Relaxed structures: amorphous SiO2/HfO2 with an oxide layer of 50% Ga and 50% Ge

Each slab has the added oxide between SiO2 below and HfO2 above. Learned potentials melted, quenched and relaxed it. DFT then relaxed only its middle, for up to 12 steps.

A slab (Ga4Ge4Hf24O110Si24), relaxed in r2SCAN:
166
Lattice="10.5 0 0 0 10.5 0 0 0 29" pbc="T T F"
O 9.705 2.914 5.348
O 0.666 5.363 5.266
O 2.442 7.147 5.636
O 4.953 0.424 5.707
O 10.183 0.298 5.775
O 7.594 1.298 5.787
O 0.193 8.203 5.873
O 2.316 9.972 5.873
Si 9.18 1.547 6.125
Si 10.303 4.247 6.082
O 4.221 5.457 6.115
Si 0.956 6.766 6.09
O 5.508 2.968 6.242
O 4.506 8.368 6.335
Si 0.749 9.684 6.338
Si 6.073 1.426 6.389
O 6.653 5.391 6.38
Si 3.874 9.891 6.41
O 9.153 5.271 6.541
Si 3.725 6.947 6.572
Si 5.353 4.503 6.759
O 0.578 3.699 7.403
Si 7.882 5.614 7.385
O 9.308 1.839 7.724
O 0.909 6.389 7.689
O 6.154 0.969 7.955
O 7.91 7.113 8.036
O 0.769 9.697 7.972
O 3.804 10.355 7.974
O 3.369 6.848 8.168
O 5.13 4.514 8.38
Si 10.492 2.656 8.499
O 7.689 4.542 8.607
Si 4.909 0.551 8.924
O 1.204 1.643 8.877
Si 2.011 6.292 8.875
Si 1.016 0.085 9.265
Si 6.324 4.659 9.484
O 2.026 4.894 9.656
Si 7.728 7.12 9.723
O 5.247 9.726 9.823
O 9.83 3.082 9.899
O 4.555 1.741 9.957
O 6.407 6.192 10.069
O 1.775 7.453 10.062
O 2.271 10.036 10.14
O 10.141 10.37 10.117
O 7.525 8.653 10.228
O 6.377 3.509 10.587
O 8.951 6.419 10.583
Si 6.48 9.74 10.829
O 6.736 0.849 11.071
Si 5.662 2.148 11.116
Si 2.079 8.697 11.062
Si 1.875 4.702 11.279
Si 10.19 2.864 11.477
O 1.266 3.228 11.586
Si 10.107 10.262 11.734
O 0.746 5.763 11.804
Si 9.632 5.692 11.886
O 3.27 4.793 12.022
O 3.392 8.351 12.004
O 10.071 1.378 12.146
O 9.298 4.09 12.132
O 0.87 9.226 12.055
O 5.964 9.118 12.325
O 8.852 9.527 12.381
O 5.045 2.503 12.544
Si 4.406 9.113 13.007
O 3.824 0.113 13.195
Ga 3.7 3.534 13.248
O 9.151 6.495 13.206
Ga 7.569 9.447 13.613
O 7.008 0.648 13.726
O 2.471 2.423 14.101
Ge 2.73 0.779 14.39
O 4.725 8.577 14.516
O 1.409 10.166 14.635
O 3.921 4.72 14.716
Ge 9.239 7.171 14.794
O 7.818 8.177 14.88
Ge 6.926 1.61 15.113
O 8.254 2.733 15.183
O 5.466 2.534 15.43
O 0.126 8.052 15.393
Si 0.544 9.554 15.845
Ge 4.998 4.136 15.87
Ga 8.17 4.344 15.911
O 9.402 5.72 15.856
Ga 4.918 9.731 15.888
O 3.476 0.424 15.99
O 6.463 5.138 16.108
O 9.819 0.037 16.153
O 6.46 0.246 16.218
O 1.312 9.496 17.393
O 4.421 4.208 17.597
O 4.762 9.459 17.736
O 8.3 4.361 17.803
O 1.226 6.888 17.798
O 1.143 1.547 17.89
O 8.094 1.704 17.874
O 1.173 4.412 17.902
O 4.654 6.74 17.895
O 8.171 6.881 17.916
O 4.699 1.534 18.038
Hf 9.759 0.538 18.083
Hf 2.904 0.554 18.063
Hf 9.998 5.769 18.116
O 8.125 9.694 18.102
Hf 2.854 5.728 18.233
Hf 6.477 5.83 18.164
Hf 6.464 0.489 18.305
Hf 1.196 8.368 19.273
Hf 1.129 3.037 19.367
Hf 4.651 3.026 19.399
Hf 8.179 3.093 19.404
Hf 4.665 8.272 19.383
Hf 8.205 8.283 19.422
O 2.888 1.994 19.62
O 9.877 2.008 19.635
O 9.996 7.23 19.577
O 6.441 2.009 19.747
O 6.366 4.526 19.704
O 2.889 7.207 19.655
O 6.414 7.239 19.657
O 2.886 9.756 19.672
O 10.102 9.767 19.727
O 3.001 4.52 19.822
O 9.883 4.556 19.812
O 6.278 9.733 19.887
O 1.163 3.382 21.496
O 4.665 3.379 21.491
O 8.164 3.383 21.491
O 1.171 8.633 21.478
O 4.665 8.631 21.489
O 8.165 8.633 21.482
O 1.169 0.662 21.675
O 4.67 0.658 21.688
O 8.167 0.661 21.682
O 1.171 5.907 21.68
O 4.668 5.907 21.681
O 8.168 5.91 21.679
Hf 2.919 4.792 21.975
Hf 6.418 4.793 21.97
Hf 9.917 4.795 21.975
Hf 2.917 10.044 21.967
Hf 6.418 10.045 21.972
Hf 9.918 10.048 21.961
Hf 1.167 2.127 23.076
Hf 4.669 2.13 23.076
Hf 8.168 2.132 23.075
Hf 1.171 7.384 23.064
Hf 4.669 7.378 23.071
Hf 8.169 7.383 23.067
O 6.416 3.424 23.445
O 2.913 8.676 23.442
O 6.421 8.673 23.444
O 9.919 8.678 23.431
O 2.914 0.981 23.495
O 6.421 0.982 23.503
O 9.92 0.984 23.492
O 2.917 3.424 23.451
O 9.911 3.428 23.453
O 2.92 6.234 23.496
O 6.419 6.232 23.495
O 9.92 6.238 23.494

A slab (Ga4Ge4Hf24O110Si24), relaxed in r2SCAN:
166
Lattice="10.5 0 0 0 10.5 0 0 0 29" pbc="T T F"
O 9.567 7.525 5.127
O 6.724 8.22 5.105
O 1.742 6.793 5.582
O 4.538 7.1 5.626
Si 8.147 7.855 5.894
Si 5.357 8.448 6.044
Si 0.199 6.823 6.105
O 7.968 3.675 6.275
O 10.166 5.298 6.354
Si 3.17 6.574 6.355
O 4.016 9.436 6.386
O 6.979 1.038 6.567
O 5.403 3.307 6.555
O 3.407 5.007 6.606
O 7.877 6.436 6.739
O 8.493 9.266 6.676
Si 6.842 2.643 6.903
Si 8.683 5.002 6.961
O 6.141 8.973 7.4
Si 7.304 10.127 7.388
Si 4.506 4.257 7.522
O 0.11 7.643 7.507
O 3.148 7.397 7.759
Si 3.329 9.028 7.834
O 1.824 9.548 8.084
O 5.345 5.358 8.435
O 6.963 2.756 8.513
O 3.683 3.305 8.533
O 8.854 4.557 8.534
Si 0.592 8.653 8.671
O 7.638 0.006 8.915
O 4.172 9.455 9.15
O 9.391 1.949 9.16
O 10.077 9.801 9.154
Si 8.363 3.218 9.278
Si 9.02 0.412 9.637
O 1.077 7.768 9.941
Si 5.202 5.68 10.042
Si 3.269 3.381 10.089
O 4.647 7.175 10.281
O 1.776 3.96 10.408
Si 4.78 8.771 10.463
O 4.269 4.524 10.69
O 6.302 9.312 10.675
O 8.416 3.636 10.841
O 9.899 5.955 10.776
O 3.268 1.95 10.873
O 6.591 5.611 10.861
O 8.555 0.378 11.234
Si 0.578 6.978 11.258
Ge 6.812 0.164 11.657
O 6.187 1.843 11.674
Si 9.273 4.75 11.662
O 3.946 9.3 11.734
Si 1.557 4.388 11.981
O 1.679 6.012 11.999
O 0.064 8.073 12.309
Si 2.569 1.793 12.366
O 0.014 3.988 12.404
O 1.047 1.272 12.453
Si 6.779 5.684 12.485
O 8.349 5.439 12.775
O 2.501 3.387 12.878
O 6.235 7.049 13.077
O 6.109 4.331 13.199
Si 4.382 9.976 13.156
O 6.024 10.254 13.192
O 3.542 0.862 13.266
Ge 6.477 2.58 13.274
Hf 9.883 1.3 13.594
O 8.128 2.214 13.581
O 3.897 5.628 13.74
O 9.401 9.927 13.735
Si 10.372 8.637 13.811
Ga 4.692 7.211 14.047
O 4.076 8.871 14.268
O 1.314 9.194 14.394
O 5.389 2.433 14.68
O 9.845 7.493 14.805
Hf 4.705 4.496 15.057
O 10.2 1.648 15.468
O 2.201 6.803 15.62
O 5.259 6.456 15.736
Ge 1.945 8.521 15.873
O 3.114 4.412 16.231
O 7.798 6.415 16.308
O 6.402 3.906 16.448
Si 2.066 5.557 16.634
Ge 5.838 2.188 16.682
O 0.456 5.165 16.689
Hf 9.674 6.883 16.654
O 3.338 9.003 16.727
Ga 9.06 1.66 16.821
Si 6.368 6.92 16.823
O 7.284 1.105 16.853
O 4.415 1.193 16.875
O 0.6 8.533 17.044
O 6.327 8.477 17.259
O 9.092 3.064 18.064
O 8.924 8.163 18.131
Hf 3.823 10.236 18.115
O 9.372 0.335 18.239
O 2.154 5.967 18.245
O 6.012 6.076 18.218
Hf 7.502 9.671 18.45
O 1.999 0.194 18.519
O 5.7 2.902 18.47
O 9.138 5.609 18.519
Hf 7.323 4.36 18.604
Ga 0.415 9.751 18.647
O 1.987 3.081 18.916
Hf 0.506 4.36 18.87
O 5.708 10.467 18.866
O 3.887 8.354 19.412
O 0.49 8.302 19.8
Hf 9.18 1.885 19.948
Hf 2.261 7.126 19.908
Hf 9.079 7.098 19.895
Hf 5.54 7.156 19.935
Ga 2.06 1.598 19.963
Hf 5.809 1.642 19.976
O 7.27 8.332 19.989
O 7.454 3.081 20.145
O 7.563 0.519 20.33
O 3.843 0.934 20.282
O 7.323 5.774 20.343
O 0.341 0.626 20.387
O 10.375 3.328 20.355
O 0.501 5.859 20.352
O 3.929 5.968 20.446
O 2.131 1.776 22.044
O 5.642 1.777 22.041
O 9.136 1.783 22.041
O 2.139 7.025 22.036
O 5.634 7.028 22.038
O 9.134 7.031 22.036
O 2.136 4.496 22.232
O 5.635 4.498 22.229
O 9.135 4.503 22.236
O 2.134 9.748 22.233
O 5.635 9.75 22.238
O 9.134 9.753 22.232
Hf 0.384 0.368 22.525
Hf 3.884 0.362 22.524
Hf 7.385 0.368 22.526
Hf 0.387 5.615 22.519
Hf 3.885 5.614 22.519
Hf 7.384 5.617 22.519
Hf 2.134 3.029 23.627
Hf 5.636 3.031 23.623
Hf 9.135 3.03 23.628
Hf 2.134 8.276 23.622
Hf 5.634 8.277 23.625
Hf 9.134 8.281 23.621
O 0.382 1.735 24.002
O 3.887 1.734 23.993
O 7.389 1.736 24.001
O 3.886 4.176 24.049
O 7.383 4.179 24.048
O 0.387 6.984 23.99
O 3.885 6.982 23.994
O 7.384 6.985 23.993
O 0.383 9.425 24.049
O 0.386 4.178 24.05
O 3.881 9.424 24.052
O 7.385 9.426 24.051

A slab (Ga4Ge4Hf24O110Si24), relaxed in r2SCAN:
166
Lattice="10.5 0 0 0 10.5 0 0 0 29" pbc="T T F"
O 8.241 4.316 5.255
O 5.349 4.508 5.387
O 0.232 5.026 5.374
O 10.277 2.437 5.776
O 2.716 5.594 5.788
O 0.695 7.567 5.844
Si 9.689 3.949 5.96
O 0.072 10.287 6.023
Si 6.854 4.629 6.069
O 8.18 1.117 6.216
Si 1.188 6.043 6.191
O 2.595 9.152 6.203
Si 3.985 4.705 6.313
O 5.634 1.477 6.436
Si 0.996 9.025 6.511
Si 9.772 1.103 6.574
O 3.477 3.138 6.551
O 6.851 6.189 6.579
O 5.046 8.304 7.016
Si 7.044 1.832 7.131
Si 4.295 1.884 7.248
O 6.988 3.467 7.221
Si 3.743 9.258 7.352
Si 5.669 6.847 7.519
O 3.729 0.395 7.566
O 9.613 4.097 7.587
O 4.532 5.652 7.563
O 0.929 5.877 7.803
O 0.747 9.041 8.122
O 9.845 1.242 8.226
O 7.288 1.22 8.627
O 4.702 2.615 8.633
Si 10.188 5.199 8.626
O 3.22 8.6 8.745
O 8.946 6.193 8.91
O 6.398 7.083 8.944
Si 8.701 1.354 9.422
Si 1.714 8.844 9.411
O 2.739 3.687 9.623
Si 7.702 6.639 9.841
Si 4.011 2.777 10.044
O 0.234 4.57 9.978
O 8.909 0.037 10.323
O 1.6 10.22 10.256
O 8.584 2.718 10.358
O 1.175 7.674 10.436
Si 1.496 3.831 10.647
O 3.493 1.405 10.737
O 7.908 8.01 10.671
O 7.656 5.313 10.821
O 1.041 2.292 10.983
O 5.069 3.362 11.097
Si 1.989 0.983 11.164
Si 8.288 3.922 11.441
Si 8.49 9.36 11.356
O 2.102 4.717 11.816
Si 0.601 7.8 11.982
O 9.851 8.822 12.039
O 9.618 4.103 12.378
O 7.434 10.031 12.379
O 7.164 3.52 12.549
Si 5.562 3.374 12.633
O 1.928 0.631 12.734
O 0.202 6.418 12.736
O 1.762 8.531 12.825
Ga 2.961 5.005 13.344
O 4.661 4.41 13.445
O 5.507 1.933 13.486
Si 10.37 5.009 13.49
Si 1.658 9.875 13.705
Ga 7.227 0.428 13.897
O 1.221 4.25 14.184
O 2.748 6.5 14.329
O 0.249 9.937 14.474
O 9.376 5.272 14.75
O 2.92 9.824 14.743
Si 4.805 1.447 14.908
O 8.292 1.659 14.897
O 5.618 10.451 14.872
O 3.274 1.936 15.025
O 8.229 9.742 15.116
O 7.098 6.962 15.216
Ge 9.705 0.451 15.463
O 0.362 1.865 15.482
Ge 8.016 5.615 15.784
Hf 1.813 3.045 15.859
Hf 6.705 8.739 15.879
O 7.011 4.233 16.048
Ge 2.324 6.143 15.97
O 3.428 4.722 16.183
Ge 3.045 9.005 16.24
O 5.49 2.059 16.257
Ga 7.408 2.454 16.37
O 4.679 8.302 16.409
O 1.836 7.771 16.47
O 0.975 5.186 16.664
O 9.789 0.072 17.185
O 8.75 5.996 17.412
O 2.89 10.093 17.612
O 7.292 8.406 17.708
O 7.221 1.226 17.832
O 3.459 2.796 17.837
O 0.879 2.885 17.848
O 8.911 2.989 17.786
Hf 4.553 4.684 17.927
O 3.457 6.5 18.032
Hf 10.126 4.615 18.082
Ga 10.142 1.411 18.316
Hf 5.078 1.399 18.351
O 5.998 6.109 18.399
O 5.448 9.947 18.392
Hf 5.029 7.945 18.502
O 5.916 3.369 18.657
Hf 7.788 6.767 19.301
Hf 2.263 2.865 19.438
O 1.095 8.207 19.361
Hf 7.37 9.947 19.399
O 1.068 1.082 19.528
Hf 7.603 2.714 19.461
O 1.018 4.875 19.507
Hf 2.14 6.574 19.535
Hf 2.127 9.879 19.47
O 8.949 1.128 19.828
O 3.617 4.608 19.793
O 8.72 4.771 19.771
O 3.595 1.232 19.869
O 3.596 8.261 19.91
O 8.875 8.325 19.864
O 6.357 8.161 20.002
O 6.321 1.191 20.051
O 2.51 2.969 21.53
O 7.76 2.963 21.531
O 2.509 6.464 21.53
O 7.759 6.467 21.53
O 2.508 9.963 21.529
O 7.758 9.966 21.531
O 5.038 2.964 21.728
O 10.29 2.964 21.727
O 5.038 6.466 21.726
O 10.287 6.46 21.727
O 5.039 9.965 21.727
O 10.285 9.963 21.727
Hf 3.926 1.214 22.011
Hf 9.174 1.214 22.013
Hf 3.924 4.715 22.014
Hf 9.174 4.712 22.014
Hf 3.924 8.216 22.012
Hf 9.173 8.211 22.013
Hf 1.262 2.964 23.117
Hf 6.512 2.964 23.117
Hf 1.261 6.461 23.117
Hf 6.51 6.465 23.116
Hf 1.26 9.962 23.114
Hf 6.512 9.964 23.118
O 0.117 1.214 23.54
O 2.558 1.216 23.482
O 5.366 1.214 23.542
O 7.809 1.217 23.488
O 0.115 4.712 23.543
O 2.558 4.717 23.489
O 5.365 4.716 23.541
O 7.806 4.715 23.485
O 0.117 8.212 23.537
O 2.559 8.214 23.487
O 5.367 8.217 23.54
O 7.809 8.214 23.489

A slab (Ga4Ge4Hf24O110Si24), relaxed in r2SCAN:
166
Lattice="10.5 0 0 0 10.5 0 0 0 29" pbc="T T F"
O 6.974 1.133 5.263
O 4.211 0.313 5.444
O 1.548 0.157 5.488
O 9.504 0.503 5.453
O 8.792 3.213 5.453
Si 8.408 1.641 5.852
O 10.424 8.464 5.981
Si 5.689 0.572 6.114
O 9.564 5.928 6.101
Si 0.152 10.073 6.147
Si 2.854 0.858 6.16
O 3.076 2.492 6.235
Si 8.686 4.574 6.399
O 7.142 5.053 6.38
O 6.045 9.573 6.608
Si 9.586 7.378 6.878
O 4.683 4.481 6.997
O 8.088 7.968 6.978
O 5.433 1.809 7.151
Si 4.251 2.934 7.296
Si 5.97 5.375 7.444
O 8.391 1.663 7.487
O 5.741 6.997 7.523
Si 6.633 8.383 7.521
O 2.651 0.529 7.77
O 0.504 2.255 7.825
O 0.215 10.229 7.782
O 9.149 4.119 7.892
Si 9.465 2.589 8.289
Si 1.196 0.878 8.404
O 10.138 7.206 8.412
O 3.826 2.789 8.836
O 6.43 4.784 8.88
O 6.766 9.087 8.963
O 3.726 5.485 9.224
Si 4.774 4.274 9.449
O 2.094 7.578 9.445
Si 0.567 7.033 9.684
O 9.197 2.088 9.834
O 4.459 10.181 9.883
O 1.847 0.896 9.955
O 0.705 5.439 10.053
Si 3.351 6.786 10.132
Si 5.575 9.02 10.135
O 4.698 7.653 10.181
Si 3.348 0.597 10.668
O 5.018 4.197 11.015
O 10.384 7.802 10.956
O 6.953 2.488 11.184
O 4.297 1.789 11.272
Si 8.502 2.014 11.324
O 6.371 9.035 11.543
O 2.827 6.258 11.601
Si 5.454 2.822 11.721
Ge 1.38 5.247 11.674
O 2.941 10.333 12.041
O 8.35 0.629 12.21
O 9.493 2.917 12.214
O 1.713 3.657 12.249
O 8.216 7.233 12.395
Si 9.845 7.275 12.4
O 0.053 5.829 12.666
Si 6.922 8.152 12.796
Ge 0.454 2.811 13.169
O 5.449 3.13 13.299
O 1.224 1.26 13.42
O 5.635 7.37 13.41
Si 2.631 0.446 13.503
O 10.454 8.182 13.618
Si 7.872 0.277 13.738
O 7.519 9.208 13.872
O 3.844 1.302 14.18
O 6.541 1.043 14.254
Si 5.258 2.026 14.464
O 2.554 9.665 14.474
O 10.463 3.578 14.605
O 9.104 0.622 14.743
O 3.705 5.4 14.757
Ge 5.112 6.433 14.798
Si 0.267 7.649 15.127
O 6.486 5.466 15.159
O 9.778 6.442 15.449
O 1.777 7.162 15.648
Ge 10.176 0.191 16.021
O 5.244 2.672 15.96
O 0.37 9.071 15.995
Ga 2.516 5.422 16.135
O 4.566 7.687 16.104
Hf 9.766 4.55 16.171
Hf 2.959 8.94 16.2
O 1.03 1.236 16.262
O 8.1 3.374 16.421
Ga 6.419 4.151 16.422
O 1.212 4.315 16.803
O 3.549 10.482 17.472
O 9.352 0.347 17.577
O 6.181 5.548 17.795
O 3.379 5.63 17.76
O 6.497 0.577 17.933
O 9.365 5.654 17.918
Hf 1.258 2.237 17.964
O 3.107 2.913 18.083
O 9.918 3.053 18.101
O 2.662 8.16 18.136
Hf 4.786 1.75 18.202
O 6.349 3.084 18.219
O 6.689 8.093 18.24
Hf 8.089 1.974 18.259
Hf 4.851 7.043 18.284
O 9.951 8.177 18.343
Ga 8.32 7.16 18.662
Ga 1.061 7.383 18.774
O 1.228 0.524 19.13
Hf 3.012 4.522 19.504
O 1.184 5.773 19.538
Hf 2.982 9.824 19.48
Hf 6.518 9.768 19.508
Hf 9.903 9.891 19.524
Hf 6.412 4.614 19.63
Hf 9.884 4.586 19.563
O 4.634 0.547 19.777
O 8.254 0.593 19.791
O 4.684 8.531 19.841
O 1.231 3.317 19.942
O 4.695 5.828 19.895
O 4.672 3.262 20.016
O 8.185 3.273 19.961
O 8.079 5.829 19.967
O 8.239 8.613 20.077
O 1.216 8.687 20.118
O 2.939 4.469 21.681
O 6.45 4.467 21.683
O 9.947 4.469 21.684
O 2.943 9.716 21.675
O 6.451 9.717 21.677
O 9.946 9.717 21.677
O 2.941 1.94 21.875
O 6.447 1.939 21.873
O 9.944 1.941 21.878
O 2.945 7.189 21.876
O 6.443 7.187 21.872
O 9.943 7.188 21.876
Hf 1.193 3.056 22.167
Hf 4.694 3.053 22.16
Hf 8.195 3.057 22.165
Hf 1.193 8.303 22.158
Hf 4.695 8.304 22.16
Hf 8.194 8.305 22.158
Hf 2.943 0.464 23.262
Hf 6.446 0.468 23.262
Hf 9.944 0.465 23.264
Hf 2.942 5.717 23.267
Hf 6.444 5.72 23.266
Hf 9.943 5.718 23.269
O 1.196 4.421 23.643
O 4.691 4.422 23.631
O 8.199 4.423 23.642
O 1.196 9.668 23.632
O 4.695 9.672 23.631
O 8.197 9.671 23.634
O 1.193 1.611 23.693
O 4.694 1.613 23.685
O 8.193 1.615 23.692
O 1.192 6.865 23.69
O 4.695 6.865 23.693
O 8.19 6.866 23.69

A slab (Ga4Ge4Hf24O110Si24), relaxed in r2SCAN:
166
Lattice="10.5 0 0 0 10.5 0 0 0 29" pbc="T T F"
O 3.003 5.303 5.276
O 2.218 7.992 5.309
O 0.328 6.162 5.509
O 0.389 10.054 5.546
O 3.007 0.001 5.839
O 3.948 2.685 5.83
Si 1.937 6.441 5.814
O 8.006 0.011 5.967
O 9.13 8.247 6.035
Si 4.059 4.326 6.122
O 5.602 4.932 6.056
Si 1.809 9.397 6.071
O 8.254 5.712 6.274
Si 9.46 9.825 6.33
Si 9.542 6.713 6.387
Si 3.913 1.186 6.548
O 5.473 0.71 6.704
Si 6.841 5.403 7.053
Si 6.946 0.243 7.21
O 2.064 6.485 7.439
O 3.537 4.511 7.603
O 1.465 8.93 7.634
O 9.767 10.467 7.82
O 6.519 6.773 7.877
O 10.076 6.903 7.913
O 3.166 1.264 7.994
O 7.048 4.171 8.109
O 6.835 9.361 8.08
O 7.665 1.368 8.162
Si 1.074 7.456 8.274
Si 9.141 1.09 8.836
Si 6.793 7.977 8.935
O 10.055 2.446 9.072
Si 3.401 4.177 9.145
Si 2.881 0.578 9.432
O 2.015 3.412 9.44
O 3.76 9.729 9.412
O 4.792 3.384 9.463
Si 6.331 3.896 9.529
O 1.334 0.28 9.739
O 5.458 7.881 9.824
O 3.41 5.58 9.948
O 1.109 7.202 9.871
O 8.009 7.961 10.043
Si 0.543 3.213 10.106
O 9.318 0.408 10.329
O 6.28 5.298 10.341
O 7.134 2.86 10.495
O 0.061 4.719 10.507
Si 4.477 8.889 10.575
O 3.405 1.458 10.665
Si 0.321 0.575 11.006
Si 0.493 6.198 11.015
Si 3.31 6.36 11.336
O 3.355 7.951 11.293
O 0.55 2.183 11.362
O 9.729 6.887 11.711
Si 8.316 7.728 11.654
O 5.239 9.701 11.707
Si 6.134 5.596 11.923
O 1.845 5.98 12.018
Si 6.718 2.765 12.059
Si 3.684 1.935 12.16
O 7.084 6.825 12.242
O 5.291 2.077 12.298
O 4.532 5.83 12.314
O 0.726 10.176 12.255
O 3.003 3.338 12.495
O 6.655 4.272 12.706
O 8.423 8.945 12.71
O 7.726 1.869 12.925
O 3.312 0.692 13.191
Ga 4.694 9.889 13.409
Hf 2.682 4.665 13.978
Hf 1.566 10.224 14.103
O 6.284 10.449 14.172
Si 7.052 1.375 14.326
O 0.81 4.789 14.423
Ga 7.662 9.081 14.353
O 0.31 1.202 14.494
O 3.978 8.758 14.575
O 3.087 6.356 14.924
O 6.646 7.691 14.868
O 0.967 8.592 14.964
O 6.265 2.511 15.099
O 8.928 3.438 15.1
O 8.298 0.757 15.183
O 3.09 3.34 15.346
O 5.451 5.359 15.38
Ge 9.669 1.894 15.567
Hf 4.909 7.254 15.676
O 2.478 0.445 15.816
Hf 6.937 4.246 15.842
Ga 1.949 7.443 15.892
Hf 10.24 4.708 15.999
O 8.476 5.752 15.985
O 8.314 9.111 16.206
Ge 2.365 2.077 16.25
O 0.713 2.764 16.629
Ga 8.075 7.365 16.77
O 0.842 6.224 16.853
O 8.911 1.954 17.213
O 3.224 7.702 17.235
O 6.246 7.386 17.398
Hf 7.946 0.127 17.532
O 6.066 0.774 17.503
O 3.365 1.971 17.781
O 6.816 4.083 17.757
O 9.427 7.549 18.131
O 9.949 4.468 18.314
Ge 4.621 0.763 18.424
Ge 0.682 5.719 18.568
O 2.111 4.747 18.747
O 9.625 0.302 18.795
O 4.42 9.596 18.898
Hf 9.852 2.413 19.036
Hf 2.933 8.253 19.148
O 7.638 9.362 19.113
O 1.36 9.414 19.177
Hf 6.32 7.845 19.325
Hf 9.984 8.903 19.413
Hf 3.064 3.238 19.489
O 4.764 4.26 19.644
Hf 6.693 4.236 19.683
O 1.163 2.124 19.828
O 8.012 2.495 19.818
O 7.507 6.308 19.786
O 0.998 6.959 19.769
O 4.509 1.642 19.914
O 4.511 7.125 19.889
O 2.796 2.985 21.512
O 6.293 2.986 21.509
O 9.794 2.987 21.509
O 2.796 8.233 21.496
O 6.3 8.236 21.495
O 9.803 8.233 21.493
O 2.798 0.458 21.7
O 6.297 0.459 21.704
O 9.799 0.459 21.697
O 2.8 5.703 21.695
O 6.298 5.706 21.688
O 9.798 5.705 21.693
Hf 1.048 1.574 21.991
Hf 4.547 1.575 21.996
Hf 8.049 1.575 21.993
Hf 1.05 6.82 21.976
Hf 4.548 6.822 21.974
Hf 8.049 6.824 21.974
Hf 2.799 4.238 23.094
Hf 6.297 4.241 23.089
Hf 9.796 4.239 23.091
Hf 2.798 9.482 23.084
Hf 6.299 9.484 23.085
Hf 9.8 9.482 23.081
O 4.551 8.19 23.447
O 8.051 8.191 23.447
O 1.048 0.127 23.513
O 4.545 0.13 23.518
O 8.051 0.131 23.514
O 1.044 2.94 23.466
O 4.549 2.943 23.469
O 8.046 2.945 23.465
O 1.048 5.383 23.509
O 4.549 5.387 23.51
O 8.045 5.389 23.508
O 1.048 8.184 23.452
